Relaxed surfaces of Hg2Pd2O7 (Fd-3m)

Miller indices refer to the conventional cell with roughly a = 10.2 Å. A slab's termination, or an adsorbate's site, needn't be the most stable one. Unless it was free, the lattice is the bulk crystal's, which may come from another functional.

A (111) slab with O2H added as an adsorbate (HHg16O58Pd16, net moment 5.1 μB), relaxed in RPBE with the first 47 atoms held:
91
Lattice="7.3374 0 0 0 12.7088 0 0 0 26.2619" pbc="T T F"
O 1.834 3.668 5.794
O 0.383 6.086 5.861
O 3.286 6.086 5.861
O 5.503 3.243 6.037
O 1.834 9.534 5.987
Hg 1.834 11.582 6.428
Hg 0.075 2.324 6.544
Hg 3.593 2.324 6.544
Hg 5.503 5.316 6.723
O 1.834 0.911 6.837
Hg 0.125 8.336 6.772
Hg 3.544 8.336 6.772
Pd 1.834 5.297 6.945
O 5.503 7.452 7.335
Pd 5.503 11.668 7.587
O 5.503 0.764 7.86
O 3.961 10.727 7.88
O 7.045 10.727 7.88
O 0.333 4.444 7.952
O 3.335 4.444 7.952
O 1.834 7.019 7.956
O 4.007 2.314 9.438
O 6.999 2.314 9.438
O 5.503 4.904 9.438
O 0.339 8.668 9.438
O 3.33 8.668 9.438
O 1.834 11.259 9.438
Hg 1.834 1.059 9.911
Pd 5.503 1.059 9.911
Pd 0 4.236 9.911
Pd 3.669 4.236 9.911
Pd 1.834 7.413 9.911
Hg 5.503 7.413 9.911
Pd 0 10.591 9.911
Pd 3.669 10.591 9.911
O 1.834 3.568 10.383
O 0.339 6.159 10.383
O 3.33 6.159 10.383
O 5.503 9.923 10.383
O 4.007 12.513 10.383
O 6.999 12.513 10.383
O 5.503 1.45 11.881
O 4.007 4.041 11.881
O 6.999 4.041 11.881
O 1.834 7.804 11.881
O 0.339 10.395 11.881
O 3.33 10.395 11.881
O 1.821 1.054 12.404
O 5.499 7.423 12.381
Hg 1.827 3.19 12.879
Pd 5.501 3.173 12.905
Hg 0.025 6.377 12.907
Hg 3.646 6.382 12.923
Pd 1.838 9.513 12.925
Hg 3.676 12.683 12.9
Hg 7.323 12.689 12.904
Hg 5.513 9.535 12.955
O 1.841 5.292 13.457
O 5.515 11.639 13.528
O 3.963 2.304 13.94
O 5.489 4.908 13.914
O 7.029 2.289 13.961
O 0.36 8.674 13.981
O 3.325 8.69 13.97
O 1.781 11.273 13.967
O 7.072 6.43 15.455
O 3.961 6.483 15.495
O 5.534 9.105 15.538
O 3.388 0.169 15.639
O 0.309 0.141 15.844
O 1.827 2.859 15.827
Pd 5.499 5.216 15.84
Pd 7.281 2.133 15.898
Pd 3.709 2.166 15.875
Pd 1.908 11.609 15.908
Pd 0.003 8.322 15.962
Pd 3.688 8.431 15.954
Hg 5.432 11.692 16.05
Hg 1.856 5.266 16.054
O 5.487 1.479 16.391
O 4.043 4.027 16.416
O 6.945 4.011 16.403
O 1.851 7.681 16.45
O 3.385 10.388 16.445
O 0.433 10.287 16.558
O 5.446 7.212 17.941
O 6.684 7.897 17.908
O 4.359 8.061 17.91
O 0.657 10.366 18.016
H 6.366 9.708 18.644
O 6.732 10.633 18.619
